Relaxed structures: P42/mnm RuIn3(101) on P-4m2 InGaAs2(100) [zincblende (110)]

1 cell of RuIn3(101) on 3 of InGaAs2(100), with [010] along [011]; the film is strained by +3.3% and +0.4% in the plane and −1.1% along its normal. The learned potential PET-MAD placed the film on the substrate, for up to three pairs of terminations. DFT then relaxed up to 6 Å on each side of the interface, with the rest of the substrate held and the rest of the film rigid, and the same atoms of each slab alone.

The interface (36 As, 18 Ga, 78 In and 20 Ru atoms), relaxed in r2SCAN+rVV10:
152
Lattice="4.1287 5.929 0 -8.2574 5.929 0 0 0 64" pbc="T T F"
As -0.004 1.472 7.336
As -4.133 7.401 7.336
As -0.004 7.401 7.336
Ga -2.068 2.571 8.104
Ga -6.197 8.5 8.104
Ga -2.068 8.5 8.104
In 0.001 0.029 9.571
In -4.128 5.958 9.571
In 0.001 5.958 9.571
As -2.065 4.346 9.765
As 2.063 4.346 9.765
As -2.065 10.274 9.765
As 0.002 1.565 11.741
As -4.127 7.494 11.741
As 0.002 7.494 11.741
Ga -2.063 2.944 11.807
Ga -6.191 8.873 11.807
Ga -2.063 8.873 11.807
In 0 0 13.842
As -2.064 4.327 13.842
As 2.064 4.327 13.842
In -4.129 5.929 13.842
In 0 5.929 13.842
As -2.064 10.256 13.842
As 0 1.602 15.907
Ga -2.064 2.965 15.907
Ga 2.064 2.965 15.907
As -4.129 7.531 15.907
As 0 7.531 15.907
Ga -2.064 8.893 15.907
In 0 0 17.971
As -2.064 4.327 17.971
As 2.064 4.327 17.971
In -4.129 5.929 17.971
In 0 5.929 17.971
As -2.064 10.256 17.971
As 0 1.602 20.035
Ga -2.064 2.965 20.035
Ga 2.064 2.965 20.035
As -4.129 7.531 20.035
As 0 7.531 20.035
Ga -2.064 8.893 20.035
In 0 0 22.1
As -2.064 4.327 22.1
As 2.064 4.327 22.1
In -4.129 5.929 22.1
In 0 5.929 22.1
As -2.064 10.256 22.1
As 0 1.602 24.164
Ga -2.064 2.965 24.164
Ga 2.064 2.965 24.164
As -4.129 7.531 24.164
As 0 7.531 24.164
Ga -2.064 8.893 24.164
As -2.045 4.397 26.119
As 2.084 4.308 26.219
In 0.037 5.941 26.226
As -2.112 10.272 26.207
In -0.011 0.041 26.295
In -4.155 5.951 26.304
Ga -1.94 3.032 28.122
As -0.017 7.806 28.066
Ga -6.135 8.8 28.226
Ga -2.267 8.883 28.234
As 0.024 1.535 28.498
As -4.17 7.318 28.544
In 0.044 6.216 30.048
As -1.907 4.437 30.093
As 2.125 4.482 30.116
As -2.212 10.127 30.388
In -4.132 5.618 30.943
In 0.046 0.108 31.07
In 0.176 3.176 31.256
In -3.044 8.355 32.21
In 1.366 6.995 32.34
Ru -0.319 1.855 33.401
Ru -3.657 6.095 33.509
In -2.398 3.765 33.691
In -5.885 7.608 33.654
In -5.637 4.437 34.044
In 0.603 4.359 34.203
In 3.638 5.239 34.391
In -1.283 7.025 34.545
Ru -3.511 8.788 34.881
Ru 1.378 6.858 34.973
In -0.484 2.026 36.117
In -3.839 6.231 36.15
In -3.52 2.893 36.591
In -5.548 8.834 36.592
In -2.39 9.63 37.146
In 0.94 5.469 37.184
Ru -4.216 4.779 38.349
Ru 0.694 2.897 38.36
In -1.561 4.56 38.707
In -6.465 6.401 38.72
In -1.349 1.329 39.126
In -3.409 7.255 39.122
In -0.364 8.115 39.526
In -5.274 9.965 39.533
Ru 0.726 5.689 39.879
Ru -2.62 9.737 39.891
In 0.477 3.068 41.072
In -4.43 4.901 41.076
In -7.462 5.714 41.622
In -1.272 5.715 41.623
In 1.884 6.537 42.159
In -3.029 8.374 42.162
Ru 0.07 1.702 43.342
Ru -3.278 5.749 43.353
In -2.179 3.324 43.714
In -5.533 7.412 43.7
In -5.322 4.181 44.12
In 0.876 4.178 44.116
In -0.989 6.888 44.526
In -4.336 10.967 44.52
Ru 1.666 6.66 44.884
Ru -3.246 8.541 44.873
In -0.145 1.824 46.069
In -3.495 5.92 46.066
In -3.176 2.637 46.615
In -5.244 8.567 46.617
In 1.257 5.297 47.156
In -2.088 9.389 47.153
Ru 1.007 2.672 48.346
Ru -3.902 4.554 48.336
In -1.248 4.335 48.694
In -6.151 6.176 48.707
In -1.036 1.104 49.113
In -3.095 7.03 49.109
In -0.051 7.89 49.513
In -4.961 9.74 49.52
Ru 1.04 5.464 49.866
Ru -2.307 9.512 49.878
In 0.79 2.843 51.059
In -4.117 4.676 51.063
In -0.969 5.494 51.59
In -7.112 5.465 51.657
In 2.201 6.312 52.126
In -2.686 8.175 52.094
Ru 0.353 1.466 53.301
Ru -2.993 5.532 53.275
In -1.928 3.115 53.611
In 1.276 3.911 53.837
In -5.201 7.18 53.829
In -4.959 4.054 54.348
In -0.817 6.532 54.566
Ru -2.845 8.332 54.617
In -3.992 10.721 54.595
Ru 1.936 6.337 54.877
In -0.16 1.937 55.952
In -3.319 2.402 56.497
In 1.162 4.569 56.708

The strained slab of P42/mnm RuIn3(101) alone (60 In and 20 Ru atoms), relaxed in r2SCAN+rVV10:
80
Lattice="4.1287 5.929 0 -8.2574 5.929 0 0 0 38.4" pbc="T T F"
In 0.306 3.951 6.647
In -2.281 5.722 6.685
In 1.946 6.494 7.304
Ru -0.357 2.132 8.519
In -6.002 7.663 8.463
In -2.681 3.576 8.818
Ru -3.753 6.249 8.767
In -5.789 4.434 8.979
In -1.266 7.231 9.407
In 0.445 4.482 9.541
In 3.709 5.342 9.51
Ru -3.619 8.6 9.894
Ru 1.296 6.933 10.015
In -0.55 2.048 11.211
In -3.88 6.18 11.316
In -5.635 8.825 11.623
In -3.571 2.86 11.746
In -2.474 9.629 12.196
In 0.927 5.544 12.303
Ru -4.261 4.775 13.448
Ru 0.648 2.893 13.459
In -1.607 4.556 13.807
In -6.51 6.396 13.82
In -1.395 1.325 14.226
In -3.454 7.251 14.222
In -0.41 8.111 14.626
In -5.32 9.961 14.633
Ru 0.681 5.685 14.979
Ru -2.665 9.733 14.991
In 0.432 3.064 16.172
In -4.475 4.897 16.175
In -7.507 5.71 16.721
In -1.317 5.711 16.723
In 1.839 6.533 17.259
In -3.074 8.37 17.262
Ru 0.025 1.698 18.442
Ru -3.324 5.745 18.453
In -2.224 3.32 18.813
In -5.579 7.408 18.8
In -5.367 4.177 19.219
In 0.831 4.174 19.215
In -1.034 6.884 19.626
In -4.381 10.963 19.619
Ru 1.62 6.656 19.984
Ru -3.291 8.537 19.972
In -0.19 1.82 21.169
In -3.54 5.916 21.165
In -3.221 2.633 21.715
In -5.289 8.563 21.716
In 1.211 5.293 22.255
In -2.133 9.385 22.252
Ru 0.962 2.668 23.446
Ru -3.947 4.55 23.435
In -1.293 4.331 23.794
In -6.196 6.172 23.807
In -1.081 1.1 24.213
In -3.141 7.026 24.209
In -0.096 7.886 24.613
In -5.006 9.736 24.619
Ru 0.994 5.46 24.966
Ru -2.352 9.508 24.978
In 0.745 2.839 26.159
In -4.162 4.672 26.162
In -1.014 5.49 26.69
In -7.157 5.461 26.756
In 2.156 6.309 27.225
In -2.731 8.171 27.193
Ru 0.308 1.462 28.401
Ru -3.038 5.528 28.374
In -1.973 3.111 28.711
In 1.231 3.907 28.936
In -5.246 7.176 28.929
In -5.004 4.05 29.447
In -0.862 6.528 29.665
Ru -2.89 8.328 29.716
In -4.038 10.717 29.695
Ru 1.891 6.333 29.977
In -0.206 1.933 31.052
In 0.764 8.327 31.597
In 1.117 4.565 31.807

The interface (36 As, 18 Ga, 78 In and 20 Ru atoms), relaxed in r2SCAN+rVV10:
152
Lattice="4.1287 5.929 0 -8.2574 5.929 0 0 0 64" pbc="T T F"
As -0.004 1.472 7.577
As -4.133 7.401 7.577
As -0.004 7.401 7.577
Ga -2.068 2.571 8.346
Ga -6.197 8.5 8.346
Ga -2.068 8.5 8.346
In 0.001 0.029 9.812
In -4.128 5.958 9.812
In 0.001 5.958 9.812
As -2.065 4.346 10.007
As 2.063 4.346 10.007
As -2.065 10.274 10.007
As 0.002 1.565 11.983
Ga -2.063 2.944 12.048
As -4.127 7.494 11.983
As 0.002 7.494 11.983
Ga -6.191 8.873 12.048
Ga -2.063 8.873 12.048
In 0 0 14.084
As -2.064 4.327 14.084
As 2.064 4.327 14.084
In -4.129 5.929 14.084
In 0 5.929 14.084
As -2.064 10.256 14.084
As 0 1.602 16.148
Ga -2.064 2.965 16.148
Ga 2.064 2.965 16.148
As -4.129 7.531 16.148
As 0 7.531 16.148
Ga -2.064 8.893 16.148
In 0 0 18.212
As -2.064 4.327 18.212
As 2.064 4.327 18.212
In -4.129 5.929 18.212
In 0 5.929 18.212
As -2.064 10.256 18.212
As 0 1.602 20.277
Ga -2.064 2.965 20.277
Ga 2.064 2.965 20.277
As -4.129 7.531 20.277
As 0 7.531 20.277
Ga -2.064 8.893 20.277
In 0 0 22.341
As -2.064 4.327 22.341
As 2.064 4.327 22.341
In -4.129 5.929 22.341
In 0 5.929 22.341
As -2.064 10.256 22.341
As 0 1.602 24.406
Ga -2.064 2.965 24.406
Ga 2.064 2.965 24.406
As -4.129 7.531 24.406
As 0 7.531 24.406
Ga -2.064 8.893 24.406
As 2.029 4.383 26.381
In -4.103 5.87 26.443
In -0.015 0.029 26.506
As -2.055 4.273 26.461
In -0.052 5.947 26.485
As -2.073 10.26 26.516
Ga 2.037 2.974 28.353
As -4.139 7.599 28.404
As -0.013 1.572 28.628
Ga -2.115 2.97 28.563
As 0.006 7.445 28.627
Ga -2.016 8.853 28.571
As -2.294 4.736 30.297
As 2.23 4.195 30.429
In -3.853 11.582 30.592
In 0.155 5.816 30.775
In -4.487 6.762 30.822
As -1.976 9.378 31.131
In -2.182 1.95 31.787
In 0.983 2.48 32.21
Ru -1.181 4.237 32.617
In -3.937 4.368 32.615
Ru -6.242 5.873 32.559
In 0.865 5.322 33.835
In -2.617 9.46 33.808
In -2.006 6.331 34.027
In -0.116 0.109 34.092
In -5.095 6.884 34.742
In -1.698 2.826 34.812
Ru -2.779 7.989 35.94
Ru 2.149 6.131 35.951
In -0.103 7.773 36.3
In -5.032 9.587 36.334
In -6.091 4.54 36.799
In 0.096 4.553 36.812
In 0.306 1.343 37.096
In -3.042 5.421 37.054
Ru -1.95 2.97 37.479
Ru -5.296 7.018 37.491
In 1.929 6.278 38.672
In -2.978 8.11 38.676
In -3.948 2.995 39.224
In -6.009 8.924 39.222
In -0.792 3.817 39.76
In -5.705 5.655 39.763
Ru 1.522 4.911 40.943
Ru -1.826 8.958 40.953
In -0.727 6.533 41.314
In -4.081 10.622 41.301
In -1.8 1.458 41.716
In -3.869 7.39 41.72
In 1.245 2.318 42.12
In -3.665 4.169 42.127
Ru -1.011 3.941 42.485
Ru -5.922 5.822 42.473
In 1.308 5.033 43.67
In -2.043 9.13 43.666
In -7.92 5.847 44.217
In -1.724 5.847 44.216
In -1.42 2.578 44.756
In -4.764 6.67 44.753
Ru 2.459 5.881 45.947
Ru -2.45 7.763 45.936
In 0.204 7.545 46.294
In -4.699 9.385 46.307
In -5.772 4.31 46.709
In 0.416 4.313 46.713
In 0.62 1.092 47.12
In -2.727 5.17 47.114
Ru -1.637 2.744 47.466
Ru -4.983 6.793 47.478
In 2.242 6.053 48.66
In -2.664 7.885 48.663
In -3.635 2.77 49.211
In -5.696 8.699 49.209
In -0.479 3.592 49.746
In -5.392 5.43 49.749
Ru 1.835 4.686 50.929
Ru -1.513 8.733 50.94
In -0.456 6.279 51.345
In -3.775 10.372 51.306
In -1.507 1.223 51.688
In -3.529 7.159 51.671
In -3.369 3.937 52.109
In -6.721 8.023 52.097
Ru -5.609 5.6 52.449
Ru -0.732 3.676 52.454
In 1.604 4.828 53.571
In -1.755 8.981 53.689
In -1.563 5.36 54.34
In -7.493 5.772 54.298
In -4.424 6.566 54.603
In -1.036 2.247 54.768
Ru 2.665 5.682 55.735
Ru -2.276 7.485 55.68
In 0.348 7.144 55.984
In -4.069 9.389 56.144
In 0.871 3.875 56.443

The strained slab of P42/mnm RuIn3(101) alone (60 In and 20 Ru atoms), relaxed in r2SCAN+rVV10:
80
Lattice="4.1287 5.929 0 -8.2574 5.929 0 0 0 38.4" pbc="T T F"
In -2.355 1.747 6.954
In -3.879 4.777 7.307
In 0.867 2.357 7.565
Ru -1.322 4.055 7.666
Ru -6.254 5.867 7.696
In 0.875 5.317 8.557
In -2.382 9.422 8.737
In 3.884 5.842 9.028
In -1.929 6.223 9.119
In -5.053 6.905 9.723
In -1.779 2.735 9.832
Ru 2.082 6.063 10.934
Ru -2.776 7.972 10.915
In -0.137 7.691 11.347
In -5.047 9.555 11.319
In -6.128 4.529 11.743
In 0.061 4.489 11.702
In 0.261 1.275 12.045
In -3.078 5.386 12.079
Ru -1.983 2.933 12.463
Ru -5.33 6.981 12.475
In 1.896 6.241 13.656
In -3.011 8.074 13.66
In -3.982 2.958 14.208
In -6.043 8.887 14.206
In -0.826 3.781 14.743
In -5.739 5.618 14.746
Ru 1.489 4.875 15.927
Ru -1.859 8.922 15.937
In -0.76 6.496 16.298
In -4.114 10.585 16.285
In -1.833 1.422 16.7
In -3.903 7.354 16.704
In 1.211 2.281 17.104
In -3.699 4.132 17.11
Ru -1.044 3.904 17.468
Ru -5.955 5.785 17.457
In -2.076 9.093 18.65
In 1.274 4.997 18.654
In -7.954 5.811 19.201
In -1.757 5.81 19.2
In -1.453 2.541 19.74
In -4.798 6.633 19.737
Ru 2.426 5.845 20.931
Ru -2.483 7.727 20.92
In 0.171 7.508 21.278
In -4.732 9.348 21.291
In -5.805 4.274 21.694
In 0.383 4.277 21.697
In 0.586 1.055 22.104
In -2.761 5.133 22.097
Ru -1.67 2.708 22.45
Ru -5.016 6.756 22.462
In 2.209 6.016 23.643
In -2.698 7.849 23.647
In -3.668 2.733 24.195
In -5.729 8.662 24.193
In -0.512 3.556 24.73
In -5.425 5.393 24.733
Ru 1.802 4.65 25.913
Ru -1.546 8.697 25.924
In -0.489 6.242 26.329
In -3.808 10.336 26.29
In -1.54 1.186 26.672
In -3.562 7.123 26.655
In -3.403 3.901 27.093
In -6.755 7.986 27.081
Ru -0.766 3.64 27.438
Ru -5.642 5.563 27.433
In 1.571 4.792 28.554
In -1.788 8.944 28.673
In -1.596 5.324 29.324
In -7.527 5.735 29.282
In -4.457 6.53 29.587
In -1.07 2.211 29.752
Ru 2.632 5.645 30.719
Ru -2.31 7.448 30.664
In 0.315 7.108 30.968
In -4.103 9.352 31.128
In 0.838 3.839 31.427

The interface (36 As, 18 Ga, 78 In and 20 Ru atoms), relaxed in r2SCAN+rVV10:
152
Lattice="4.1287 5.929 0 -8.2574 5.929 0 0 0 64" pbc="T T F"
As -0.004 1.472 7.642
As -4.133 7.401 7.642
As -0.004 7.401 7.642
Ga -2.068 2.571 8.411
Ga -6.197 8.5 8.411
Ga -2.068 8.5 8.411
In 0.001 0.029 9.877
In -4.128 5.958 9.877
In 0.001 5.958 9.877
As -2.065 4.346 10.071
As 2.063 4.346 10.071
As -2.065 10.274 10.071
As 0.002 1.565 12.047
As -4.127 7.494 12.047
As 0.002 7.494 12.047
Ga -2.063 2.944 12.113
Ga -6.191 8.873 12.113
Ga -2.063 8.873 12.113
In 0 0 14.149
As -2.064 4.327 14.149
As 2.064 4.327 14.149
In -4.129 5.929 14.149
In 0 5.929 14.149
As -2.064 10.256 14.149
As 0 1.602 16.213
Ga -2.064 2.965 16.213
Ga 2.064 2.965 16.213
As -4.129 7.531 16.213
As 0 7.531 16.213
Ga -2.064 8.893 16.213
In 0 0 18.277
As -2.064 4.327 18.277
As 2.064 4.327 18.277
In -4.129 5.929 18.277
In 0 5.929 18.277
As -2.064 10.256 18.277
As 0 1.602 20.342
Ga -2.064 2.965 20.342
Ga 2.064 2.965 20.342
As -4.129 7.531 20.342
As 0 7.531 20.342
Ga -2.064 8.893 20.342
In 0 0 22.406
As -2.064 4.327 22.406
As 2.064 4.327 22.406
In -4.129 5.929 22.406
In 0 5.929 22.406
As -2.064 10.256 22.406
As 0 1.602 24.47
Ga -2.064 2.965 24.47
Ga 2.064 2.965 24.47
As -4.129 7.531 24.47
As 0 7.531 24.47
Ga -2.064 8.893 24.47
As -6.126 4.407 26.452
As -2.082 4.359 26.462
In 0.024 5.895 26.503
In -4.149 11.799 26.503
In -4.073 6.04 26.623
As 2.06 4.232 26.655
Ga -2.116 2.923 28.426
As -0.087 1.54 28.564
As -0.058 7.544 28.551
Ga -2.036 9.12 28.559
As -3.975 7.621 28.74
Ga -6.191 8.723 28.801
In 0.11 5.418 30.139
As -5.986 5.067 30.218
As -2.2 4.204 30.482
In 3.884 5.919 30.719
As 2.028 3.919 31.101
In -3.568 6.474 31.137
In -1.314 2.285 32.215
In -0.111 7.336 32.25
In -2.197 9.696 32.356
Ru 0.933 3.39 33.406
Ru -2.543 7.352 33.486
In -1.387 4.905 33.742
In -4.758 8.913 33.814
In -4.582 5.793 34.151
In 1.774 5.804 34.199
In -7.581 6.743 34.393
In -0.214 8.628 34.882
Ru -1.66 2.404 34.971
Ru -2.463 10.17 34.98
In 0.643 3.47 36.126
In -2.782 7.595 36.16
In -2.345 4.349 36.69
In -4.467 10.268 36.681
In -5.43 5.136 37.225
In 2.056 6.927 37.218
Ru 1.773 4.348 38.41
Ru -3.136 6.23 38.399
In -0.482 6.011 38.757
In -5.385 7.852 38.77
In -0.27 2.78 39.176
In -2.329 8.706 39.172
In -3.413 3.637 39.576
In -4.195 11.416 39.583
Ru -5.669 5.259 39.941
Ru 1.806 7.14 39.929
In 1.556 4.519 41.122
In -3.35 6.352 41.126
In -6.382 7.166 41.672
In -0.192 7.166 41.673
In -1.165 2.059 42.209
In -1.949 9.825 42.212
Ru 1.149 3.153 43.392
Ru -2.199 7.2 43.403
In -1.099 4.775 43.764
In -4.454 8.864 43.75
In -4.242 5.632 44.17
In 1.956 5.629 44.166
In -7.385 6.489 44.57
In 0.091 8.339 44.576
Ru -1.383 2.182 44.934
Ru -2.166 9.992 44.923
In 0.935 3.275 46.119
In -2.416 7.371 46.116
In -2.096 4.088 46.665
In -4.164 10.018 46.667
In -5.137 4.911 47.203
In 2.336 6.748 47.206
Ru 2.087 4.123 48.397
Ru -2.823 6.005 48.386
In -0.168 5.787 48.744
In -5.071 7.627 48.757
In 0.043 2.555 49.163
In -2.016 8.481 49.159
In -3.1 3.412 49.563
In -3.881 11.191 49.57
Ru -5.355 5.034 49.928
Ru 2.119 6.915 49.916
In 1.87 4.294 51.109
In -3.037 6.127 51.113
In 0.124 6.926 51.642
In -6.046 6.935 51.704
In -1.639 9.572 52.126
In -0.86 1.782 52.154
Ru 1.46 2.983 53.349
Ru -1.925 6.978 53.314
In -0.826 4.563 53.577
In -4.183 8.754 53.803
In -4.013 5.497 54.236
In 2.199 5.424 54.343
In 0.357 8.129 54.523
In -7.194 6.162 54.593
Ru -1.837 9.727 54.706
Ru -1.153 2.016 54.754
In 0.962 3.012 56.029
In -2.232 7.423 56.078
In -2.104 4.12 56.371

The strained slab of P42/mnm RuIn3(101) alone (60 In and 20 Ru atoms), relaxed in r2SCAN+rVV10:
80
Lattice="4.1287 5.929 0 -8.2574 5.929 0 0 0 38.4" pbc="T T F"
In -0.082 7.173 7.057
In -1.328 2.278 7.321
In -2.135 9.712 7.355
Ru 0.83 3.381 8.598
Ru -2.412 7.414 8.575
In -1.385 4.944 8.796
In -4.786 8.912 8.787
In -4.5 5.809 8.985
In 1.799 5.794 9.163
In -7.542 6.751 9.517
In -0.166 8.569 9.816
Ru -2.407 10.21 9.981
Ru -1.647 2.374 10.061
In 0.623 3.502 11.215
In -2.772 7.635 11.181
In -4.465 10.286 11.65
In -2.386 4.351 11.699
In -5.406 5.168 12.223
In 2.044 6.914 12.248
Ru 1.79 4.365 13.437
Ru -3.12 6.247 13.426
In -0.465 6.028 13.784
In -5.369 7.869 13.797
In -0.254 2.797 14.203
In -2.313 8.723 14.2
In -3.397 3.654 14.604
In -4.178 11.433 14.61
Ru -5.653 5.276 14.968
Ru 1.822 7.157 14.956
In 1.573 4.536 16.149
In -3.334 6.369 16.153
In -6.365 7.183 16.699
In -0.176 7.183 16.701
In -1.149 2.076 17.236
In -1.933 9.842 17.239
Ru 1.166 3.17 18.419
Ru -2.182 7.217 18.43
In -1.083 4.792 18.791
In -4.437 8.88 18.778
In -4.226 5.649 19.197
In 1.972 5.646 19.193
In -7.369 6.506 19.597
In 0.107 8.356 19.604
Ru -2.15 10.009 19.95
Ru -1.367 2.199 19.962
In 0.951 3.292 21.146
In -2.399 7.388 21.143
In -2.08 4.105 21.692
In -4.148 10.035 21.694
In -5.121 4.928 22.23
In 2.353 6.765 22.233
Ru 2.103 4.14 23.424
Ru -2.806 6.022 23.413
In -0.152 5.803 23.771
In -5.055 7.644 23.784
In 0.06 2.572 24.19
In -2 8.498 24.186
In -3.084 3.429 24.59
In -3.865 11.208 24.597
Ru 2.136 6.932 24.943
Ru -5.339 5.051 24.955
In 1.886 4.311 26.136
In -3.021 6.144 26.14
In 0.141 6.943 26.669
In -6.03 6.951 26.732
In -0.844 1.799 27.181
In -1.623 9.588 27.153
Ru -1.909 6.994 28.341
Ru 1.476 3 28.377
In -0.809 4.58 28.604
In -4.167 8.771 28.83
In -3.996 5.514 29.264
In 2.215 5.441 29.37
In -7.178 6.179 29.62
In 0.373 8.146 29.55
Ru -1.82 9.744 29.733
Ru -1.136 2.033 29.781
In 0.978 3.029 31.056
In -2.216 7.44 31.105
In -2.088 4.137 31.398
